Relaxed structures from a DFT study of these cases:
- interstitial B in Ir (Fm-3m)
- a neutral Ir vacancy in Ir (Fm-3m)
- B trapped at a vacancy in Ir (Fm-3m)
- B migration by the interstitial mechanism in Ir (Fm-3m)

They can include metastable forms, forms that only their symmetry keeps from distorting, and reference structures, such as a clean host or a free molecule. Many lattices were held, and may come from another functional. Learned potentials proposed many of the starting structures, and made any amorphous part.

A supercell (1 B and 108 Ir atoms), relaxed in r2SCAN:
109
Lattice="0 -11.5584 0 -11.5584 0 0 0 0 -11.5584" pbc="T T T"
Ir -3.853 -3.853 -11.555
B -9.632 -9.633 -9.632
Ir -7.579 -9.633 -9.632
Ir -3.853 -9.633 -9.632
Ir -0.127 -9.633 -9.632
Ir -5.767 -7.694 -9.632
Ir -1.938 -7.694 -9.632
Ir -9.632 -7.579 -9.632
Ir -7.693 -5.768 -9.632
Ir -3.853 -5.78 -9.632
Ir -0.012 -5.768 -9.632
Ir -9.632 -3.854 -9.632
Ir -5.779 -3.853 -9.632
Ir -1.926 -3.854 -9.632
Ir -7.693 -1.939 -9.632
Ir -3.853 -1.927 -9.632
Ir -0.012 -1.939 -9.632
Ir -9.632 -0.127 -9.632
Ir -5.767 -0.013 -9.632
Ir -1.938 -0.013 -9.632
Ir -5.767 -9.633 -7.693
Ir -1.938 -9.633 -7.694
Ir -7.687 -7.687 -7.687
Ir -3.853 -7.7 -7.699
Ir -0.019 -7.687 -7.686
Ir -9.632 -5.768 -7.693
Ir -5.774 -5.775 -7.704
Ir -1.932 -5.775 -7.704
Ir -7.699 -3.853 -7.699
Ir -3.853 -3.854 -7.709
Ir -0.006 -3.853 -7.699
Ir -9.632 -1.939 -7.693
Ir -5.774 -1.932 -7.704
Ir -1.931 -1.932 -7.704
Ir -7.686 -0.02 -7.686
Ir -3.853 -0.007 -7.699
Ir -0.019 -0.02 -7.686
Ir -9.632 -9.633 -7.579
Ir -7.693 -9.633 -5.768
Ir -3.853 -9.633 -5.779
Ir -0.012 -9.633 -5.767
Ir -9.632 -7.694 -5.768
Ir -5.774 -7.705 -5.774
Ir -1.931 -7.705 -5.774
Ir -7.704 -5.775 -5.774
Ir -3.853 -5.778 -5.777
Ir -0.001 -5.775 -5.774
Ir -9.632 -3.854 -5.779
Ir -5.777 -3.853 -5.777
Ir -1.928 -3.853 -5.777
Ir -7.704 -1.932 -5.774
Ir -3.853 -1.929 -5.777
Ir -0.001 -1.932 -5.774
Ir -9.632 -0.013 -5.767
Ir -5.774 -0.002 -5.774
Ir -1.931 -0.002 -5.774
Ir -3.853 -11.556 -3.853
Ir -9.632 -9.633 -3.853
Ir -5.779 -9.633 -3.853
Ir -1.926 -9.633 -3.853
Ir -7.699 -7.7 -3.853
Ir -3.853 -7.71 -3.853
Ir -0.006 -7.7 -3.853
Ir -9.632 -5.78 -3.853
Ir -5.777 -5.778 -3.853
Ir -1.928 -5.778 -3.853
Ir -11.555 -3.854 -3.853
Ir -7.709 -3.854 -3.853
Ir -3.853 -3.853 -3.853
Ir -9.632 -1.927 -3.853
Ir -5.777 -1.929 -3.853
Ir -1.928 -1.929 -3.853
Ir -7.699 -0.007 -3.853
Ir -0.006 -0.007 -3.853
Ir -7.693 -9.633 -1.938
Ir -3.853 -9.633 -1.926
Ir -0.012 -9.633 -1.938
Ir -9.632 -7.694 -1.938
Ir -5.774 -7.705 -1.931
Ir -1.931 -7.705 -1.932
Ir -7.704 -5.775 -1.932
Ir -3.853 -5.778 -1.928
Ir -0.001 -5.775 -1.932
Ir -9.632 -3.854 -1.926
Ir -5.777 -3.853 -1.928
Ir -1.928 -3.853 -1.929
Ir -7.704 -1.932 -1.932
Ir -3.853 -1.929 -1.928
Ir -0.001 -1.932 -1.931
Ir -9.632 -0.013 -1.938
Ir -5.774 -0.002 -1.932
Ir -1.931 -0.002 -1.932
Ir -9.632 -9.633 -0.127
Ir -5.767 -9.633 -0.012
Ir -1.938 -9.633 -0.012
Ir -7.686 -7.687 -0.019
Ir -3.853 -7.7 -0.006
Ir -0.019 -7.687 -0.019
Ir -9.632 -5.768 -0.012
Ir -5.774 -5.775 -0.001
Ir -1.931 -5.775 -0.001
Ir -7.699 -3.853 -0.006
Ir -0.006 -3.853 -0.006
Ir -9.632 -1.939 -0.012
Ir -5.774 -1.932 -0.001
Ir -1.931 -1.932 -0.001
Ir -7.686 -0.02 -0.019
Ir -3.853 -0.007 -0.006
Ir -0.019 -0.02 -0.019

A supercell (107 Ir atoms), relaxed in r2SCAN:
107
Lattice="0 -11.5584 0 -11.5584 0 0 0 0 -11.5584" pbc="T T T"
Ir 0 -9.659 -9.658
Ir 0 -1.901 -9.658
Ir -9.659 -0.001 -9.658
Ir -1.901 -0.001 -9.658
Ir -7.709 -9.633 -9.633
Ir -3.85 -9.633 -9.633
Ir -9.633 -7.709 -9.633
Ir -5.779 -7.705 -9.631
Ir -1.926 -7.709 -9.633
Ir -7.705 -5.78 -9.631
Ir -3.854 -5.78 -9.631
Ir 0 -5.78 -9.631
Ir -9.633 -3.851 -9.633
Ir -5.779 -3.855 -9.631
Ir -1.926 -3.851 -9.633
Ir -7.709 -1.926 -9.633
Ir -3.85 -1.926 -9.633
Ir -5.78 -0.001 -9.631
Ir -9.633 -9.634 -7.709
Ir -5.779 -9.632 -7.705
Ir -1.926 -9.634 -7.709
Ir -7.707 -7.708 -7.707
Ir -3.852 -7.708 -7.707
Ir 0 -7.714 -7.714
Ir -9.631 -5.78 -7.705
Ir -5.78 -5.78 -7.706
Ir -1.928 -5.78 -7.705
Ir -7.707 -3.852 -7.707
Ir -3.852 -3.852 -7.707
Ir 0 -3.845 -7.714
Ir -9.633 -1.926 -7.709
Ir -5.78 -1.928 -7.705
Ir -1.926 -1.926 -7.709
Ir -7.714 -0.001 -7.714
Ir -3.845 -0.001 -7.714
Ir -0.001 -0.001 -7.73
Ir -7.705 -9.632 -5.78
Ir -3.854 -9.632 -5.779
Ir 0 -9.632 -5.78
Ir -9.631 -7.705 -5.78
Ir -5.78 -7.706 -5.78
Ir -1.928 -7.705 -5.78
Ir -7.706 -5.78 -5.78
Ir -3.853 -5.78 -5.78
Ir 0 -5.78 -5.78
Ir -9.631 -3.854 -5.779
Ir -5.78 -3.853 -5.78
Ir -1.928 -3.854 -5.78
Ir -7.705 -1.928 -5.779
Ir -3.854 -1.928 -5.78
Ir 0 -1.928 -5.78
Ir -9.632 -0.001 -5.779
Ir -5.78 -0.001 -5.779
Ir -1.928 -0.001 -5.78
Ir -9.633 -9.634 -3.85
Ir -5.779 -9.632 -3.854
Ir -1.926 -9.634 -3.85
Ir -7.708 -7.708 -3.852
Ir -3.852 -7.708 -3.852
Ir -9.631 -5.78 -3.854
Ir -5.78 -5.78 -3.853
Ir -1.928 -5.78 -3.854
Ir -7.707 -3.852 -3.852
Ir -3.852 -3.852 -3.852
Ir -9.633 -1.926 -3.85
Ir -5.78 -1.928 -3.854
Ir -1.926 -1.926 -3.85
Ir 0 -7.714 -3.845
Ir 0 -3.845 -3.845
Ir -7.714 -0.001 -3.845
Ir -3.845 -0.001 -3.845
Ir 0 -0.001 -3.83
Ir 0 -9.658 -1.901
Ir -7.709 -9.634 -1.926
Ir -3.85 -9.634 -1.926
Ir -9.633 -7.709 -1.926
Ir -5.78 -7.705 -1.928
Ir -1.926 -7.709 -1.926
Ir -7.705 -5.78 -1.928
Ir -3.854 -5.78 -1.928
Ir 0 -5.78 -1.927
Ir -9.633 -3.851 -1.926
Ir -5.779 -3.855 -1.928
Ir -1.926 -3.851 -1.926
Ir -7.709 -1.926 -1.926
Ir -3.85 -1.926 -1.926
Ir 0 -1.901 -1.901
Ir -9.658 -0.001 -1.901
Ir -5.78 -0.001 -1.928
Ir -1.901 -0.001 -1.901
Ir -9.658 -9.659 0
Ir -1.901 -9.658 0
Ir -5.78 -9.632 0
Ir -7.714 -7.714 0
Ir -3.845 -7.714 0
Ir -0.001 -7.73 0
Ir -9.632 -5.78 0
Ir -5.78 -5.78 0
Ir -1.928 -5.78 0
Ir -7.714 -3.845 0
Ir -3.845 -3.845 0
Ir 0 -3.83 0
Ir -9.658 -1.901 0
Ir -5.78 -1.928 0
Ir -1.901 -1.901 0
Ir -7.729 -0.001 0
Ir -3.83 -0.001 0

A supercell (1 B and 107 Ir atoms), relaxed in r2SCAN:
108
Lattice="0 -11.5584 0 -11.5584 0 0 0 0 -11.5584" pbc="T T T"
Ir -5.779 -9.631 -11.554
Ir -9.63 -5.78 -11.554
Ir -1.928 -5.78 -11.554
Ir -5.779 -1.929 -11.554
Ir -9.635 -9.636 -11.53
Ir -1.923 -9.636 -11.53
Ir 0 -7.716 -11.54
Ir 0 -3.844 -11.539
Ir -9.635 -1.923 -11.53
Ir -1.923 -1.924 -11.53
Ir -7.715 -0.001 -11.539
Ir -3.843 -0.001 -11.539
Ir 0 -9.659 -9.65
Ir -7.707 -9.633 -9.628
Ir -3.852 -9.633 -9.628
Ir -9.632 -7.707 -9.628
Ir -5.779 -7.702 -9.631
Ir -1.926 -7.707 -9.628
Ir -7.702 -5.78 -9.631
Ir -3.856 -5.78 -9.631
Ir 0 -5.78 -9.628
Ir -9.632 -3.852 -9.628
Ir -5.779 -3.857 -9.631
Ir -1.926 -3.852 -9.628
Ir -7.707 -1.927 -9.628
Ir -3.852 -1.927 -9.628
Ir 0 -1.9 -9.649
Ir -9.659 0 -9.65
Ir -5.779 -0.001 -9.628
Ir -1.9 -0.001 -9.649
Ir -9.63 -9.631 -7.709
Ir -5.779 -9.629 -7.703
Ir -1.928 -9.631 -7.709
Ir -7.705 -7.706 -7.708
Ir -3.853 -7.706 -7.708
Ir 0 -7.712 -7.706
Ir -9.628 -5.78 -7.703
Ir -5.779 -5.78 -7.704
Ir -1.93 -5.78 -7.703
Ir -7.706 -3.853 -7.708
Ir -3.853 -3.853 -7.708
Ir 0 -3.848 -7.706
Ir -9.63 -1.929 -7.709
Ir -5.779 -1.931 -7.703
Ir -1.928 -1.929 -7.709
Ir -7.712 -0.001 -7.705
Ir -3.847 0 -7.706
Ir 0 -0.001 -7.728
Ir -7.704 -9.629 -5.781
Ir -3.854 -9.629 -5.781
Ir 0 -9.635 -5.776
Ir -9.629 -7.705 -5.781
Ir -5.779 -7.705 -5.778
Ir -1.93 -7.705 -5.781
Ir -7.704 -5.78 -5.778
Ir -3.854 -5.78 -5.778
Ir 0 -5.78 -5.797
Ir -9.628 -3.855 -5.78
Ir -5.779 -3.855 -5.778
Ir -1.93 -3.855 -5.781
Ir -7.704 -1.93 -5.781
Ir -3.854 -1.93 -5.781
Ir 0 -1.924 -5.776
Ir -9.635 -0.001 -5.776
Ir -5.779 -0.001 -5.797
Ir -1.924 0 -5.776
Ir -9.622 -9.622 -3.864
Ir -5.779 -9.63 -3.855
Ir -1.937 -9.622 -3.864
Ir 0 -7.692 -3.874
Ir -9.63 -5.78 -3.855
Ir -1.929 -5.78 -3.855
Ir 0 -3.868 -3.873
Ir -9.622 -1.937 -3.864
Ir -5.779 -1.929 -3.855
Ir -1.937 -1.937 -3.864
Ir -7.691 -0.001 -3.874
Ir -3.867 0 -3.873
Ir 0 -0.001 -3.866
Ir -7.703 -7.704 -3.849
Ir -3.855 -7.704 -3.849
Ir -5.779 -5.78 -3.85
Ir -7.703 -3.856 -3.849
Ir -3.855 -3.856 -3.849
Ir -7.707 -9.635 -1.928
Ir -3.851 -9.635 -1.928
Ir 0 -9.58 -1.894
Ir -9.634 -7.708 -1.928
Ir -5.779 -7.71 -1.927
Ir -1.924 -7.708 -1.928
Ir -7.709 -5.78 -1.927
Ir -3.849 -5.78 -1.927
Ir 0 -5.78 -1.927
Ir -9.634 -3.852 -1.928
Ir -1.924 -3.852 -1.928
Ir -5.779 -3.85 -1.927
Ir -0.001 -1.979 -1.893
Ir -7.707 -1.925 -1.928
Ir -3.851 -1.925 -1.928
Ir -9.579 0 -1.894
Ir -5.779 -0.001 -1.927
Ir -1.978 -0.001 -1.893
B 0 0 -1.341
Ir -7.707 -7.708 -0.003
Ir -3.851 -7.708 -0.003
Ir -5.779 -5.78 -0.005
Ir -7.707 -3.852 -0.003
Ir -3.851 -3.852 -0.003
